Relaxed crystal structures

Cu7Sn4ReSe4S8 (P1), relaxed in r2SCAN:
{"group": "P1", "cell": {"a": 12.779, "b": 6.869, "c": 6.915, "alpha": 121.31, "beta": 90.97, "gamma": 90.71}, "sites": [["Re", "1a", 0.0005, 0.3164, 0.9014], ["Cu", "1a", 0.2567, 0.6648, -0.0105], ["Cu", "1a", 0.0187, 0.9098, 0.2832], ["Cu", "1a", 0.2568, -0.0034, 0.6439], ["Cu", "1a", 0.503, 0.3397, 0.9968], ["Cu", "1a", 0.7359, 0.673, 0.0471], ["Cu", "1a", 0.494, 0.9806, 0.3488], ["Cu", "1a", 0.744, 0.0479, 0.6759], ["Sn", "1a", 0.2205, 0.2923, 0.2755], ["Sn", "1a", 0.4854, 0.6899, 0.6982], ["Sn", "1a", 0.7587, 0.3208, 0.3405], ["Sn", "1a", 0.968, 0.6413, 0.6179], ["Se", "1a", 0.436, 0.3118, 0.3209], ["Se", "1a", 0.1839, 0.6842, 0.6718], ["Se", "1a", 0.999, 0.2193, 0.177], ["Se", "1a", 0.6873, 0.7083, 0.7122], ["S", "1a", 0.1719, 0.33, 0.8934], ["S", "1a", 0.4328, 0.6599, 0.022], ["S", "1a", 0.1918, 0.9464, 0.317], ["S", "1a", 0.432, 0.0232, 0.68], ["S", "1a", 0.6813, 0.3371, 1.0081], ["S", "1a", 0.9176, 0.6392, 0.0071], ["S", "1a", 0.6729, 0.9926, 0.3485], ["S", "1a", 0.9232, 0.0315, 0.5991]]}

Cu8Sn3WSe4S8 (Cm), relaxed in r2SCAN:
{"group": "Cm", "cell": {"a": 6.745, "b": 11.479, "c": 12.805, "beta": 90.52}, "sites": [["Cu", "4b", 0, 0.1781, 0], ["Cu", "4b", 0.0095, 0.1785, 0.4985], ["Cu", "4b", 0.1759, 0.3158, 0.2459], ["Cu", "4b", 0.2098, 0.3192, 0.749], ["Sn", "2a", 0.1812, 0, 0.7648], ["Sn", "2a", 0.513, 0, 0.0177], ["Sn", "2a", 0.5492, 0, 0.5082], ["W", "2a", 0.1308, 0, 0.2775], ["Se", "2a", 0.1348, 0, 0.0923], ["Se", "2a", 0.171, 0, 0.5605], ["Se", "2a", 0.4898, 0, 0.3017], ["Se", "2a", 0.5577, 0, 0.8101], ["S", "4b", 0.0204, 0.176, 0.823], ["S", "4b", 0.1934, 0.3218, 0.0697], ["S", "4b", 0.2022, 0.3205, 0.5702], ["S", "4b", 0.4895, 0.3284, 0.3202]]}

Cu8Sn3MoSe4S8 (Cm), relaxed in r2SCAN:
{"group": "Cm", "cell": {"a": 6.71, "b": 11.498, "c": 12.835, "beta": 90.1}, "sites": [["Cu", "4b", 0, 0.1773, 0], ["Cu", "4b", 0.0016, 0.1796, 0.5024], ["Cu", "4b", 0.1876, 0.3175, 0.7492], ["Cu", "4b", 0.1925, 0.3206, 0.2507], ["Sn", "2a", 0.1602, 0, 0.2333], ["Sn", "2a", 0.5272, 0, 0.9796], ["Sn", "2a", 0.5371, 0, 0.4888], ["Mo", "2a", 0.1464, 0, 0.7301], ["Se", "2a", 0.1506, 0, 0.9235], ["Se", "2a", 0.1584, 0, 0.4373], ["Se", "2a", 0.5117, 0, 0.6929], ["Se", "2a", 0.5382, 0, 0.1848], ["S", "4b", 0.0023, 0.1776, 0.177], ["S", "4b", 0.1893, 0.3209, 0.9273], ["S", "4b", 0.1914, 0.3221, 0.4287], ["S", "4b", 0.4995, 0.3295, 0.6786]]}

Cu8MnSn3Se4S8 (Cm), relaxed in r2SCAN:
{"group": "Cm", "cell": {"a": 6.669, "b": 11.559, "c": 12.811, "beta": 90.18}, "sites": [["Cu", "4b", 0, 0.1776, 0], ["Cu", "4b", 0.0043, 0.1822, 0.4943], ["Cu", "4b", 0.3113, 0.1815, 0.2524], ["Cu", "4b", 0.3132, 0.1794, 0.7481], ["Mn", "2a", 0.8561, 0, 0.269], ["Sn", "2a", 0.4664, 0, 0.5066], ["Sn", "2a", 0.4782, 0, 0.021], ["Sn", "2a", 0.8457, 0, 0.765], ["Se", "2a", 0.4665, 0, 0.8143], ["Se", "2a", 0.4805, 0, 0.3071], ["Se", "2a", 0.848, 0, 0.5606], ["Se", "2a", 0.8507, 0, 0.0686], ["S", "4b", 0.0029, 0.1784, 0.8219], ["S", "4b", 0.3128, 0.1786, 0.0727], ["S", "4b", 0.3141, 0.1775, 0.5709], ["S", "4b", 0.4996, 0.3258, 0.3201]]}

Cu7FeSn4Se4S8 (P1), relaxed in r2SCAN:
{"group": "P1", "cell": {"a": 12.766, "b": 6.806, "c": 6.804, "alpha": 119.92, "beta": 89.9, "gamma": 89.9}, "sites": [["Fe", "1a", 0.0035, 0.3395, 0.9758], ["Cu", "1a", 0.25, 0.6687, 0.0135], ["Cu", "1a", 0.0086, 0.9705, 0.3371], ["Cu", "1a", 0.2505, 0.016, 0.6648], ["Cu", "1a", 0.4944, 0.3347, 0.9732], ["Cu", "1a", 0.7489, 0.6635, 0.0406], ["Cu", "1a", 0.4962, 0.9741, 0.3332], ["Cu", "1a", 0.7497, 0.0457, 0.6641], ["Sn", "1a", 0.232, 0.3256, 0.3301], ["Sn", "1a", 0.4915, 0.6899, 0.6891], ["Sn", "1a", 0.7382, 0.3011, 0.2979], ["Sn", "1a", 0.9563, 0.6936, 0.6918], ["Se", "1a", 0.4373, 0.3139, 0.3129], ["Se", "1a", 0.1771, 0.6942, 0.6922], ["Se", "1a", 0.9422, 0.2672, 0.27], ["Se", "1a", 0.7014, 0.6877, 0.685], ["S", "1a", 0.1856, 0.3355, 0.9812], ["S", "1a", 0.4295, 0.6673, 0.0163], ["S", "1a", 0.1852, 0.9804, 0.3342], ["S", "1a", 0.4298, 0.0168, 0.6656], ["S", "1a", 0.6739, 0.3335, 0.9794], ["S", "1a", 0.9277, 0.6646, 0.062], ["S", "1a", 0.6757, 0.9818, 0.3318], ["S", "1a", 0.9287, 0.0636, 0.6672]]}

Cu8Sn3VSe4S8 (Cm), relaxed in r2SCAN:
{"group": "Cm", "cell": {"a": 6.68, "b": 11.52, "c": 12.803, "beta": 90.46}, "sites": [["Cu", "4b", 0, 0.1766, 0], ["Cu", "4b", 0.0087, 0.1791, 0.5054], ["Cu", "4b", 0.3105, 0.182, 0.7487], ["Cu", "4b", 0.3128, 0.1798, 0.2523], ["Sn", "2a", 0.4722, 0, 0.4917], ["Sn", "2a", 0.4753, 0, 0.9784], ["Sn", "2a", 0.8437, 0, 0.2341], ["V", "2a", 0.8568, 0, 0.7314], ["Se", "2a", 0.4646, 0, 0.1847], ["Se", "2a", 0.493, 0, 0.6935], ["Se", "2a", 0.8494, 0, 0.9239], ["Se", "2a", 0.8502, 0, 0.438], ["S", "4b", 0.0007, 0.1777, 0.1775], ["S", "4b", 0.3099, 0.1787, 0.9272], ["S", "4b", 0.3176, 0.1778, 0.4306], ["S", "4b", 0.4924, 0.3316, 0.6814]]}

Cu8Sn3RuSe4S8 (Cm), relaxed in r2SCAN:
{"group": "Cm", "cell": {"a": 6.655, "b": 11.478, "c": 12.799, "beta": 90.23}, "sites": [["Cu", "4b", 0, 0.175, 0], ["Cu", "4b", 0.0038, 0.1797, 0.5055], ["Cu", "4b", 0.1878, 0.3179, 0.7474], ["Cu", "4b", 0.1931, 0.3207, 0.2519], ["Sn", "2a", 0.1629, 0, 0.2345], ["Sn", "2a", 0.5197, 0, 0.9782], ["Sn", "2a", 0.5366, 0, 0.4945], ["Ru", "2a", 0.1371, 0, 0.7326], ["Se", "2a", 0.1425, 0, 0.9197], ["Se", "2a", 0.1578, 0, 0.4378], ["Se", "2a", 0.4937, 0, 0.6982], ["Se", "2a", 0.5406, 0, 0.1843], ["S", "4b", 0.0015, 0.1682, 0.6798], ["S", "4b", 0.0038, 0.1774, 0.177], ["S", "4b", 0.186, 0.3209, 0.9268], ["S", "4b", 0.1916, 0.3227, 0.4298]]}
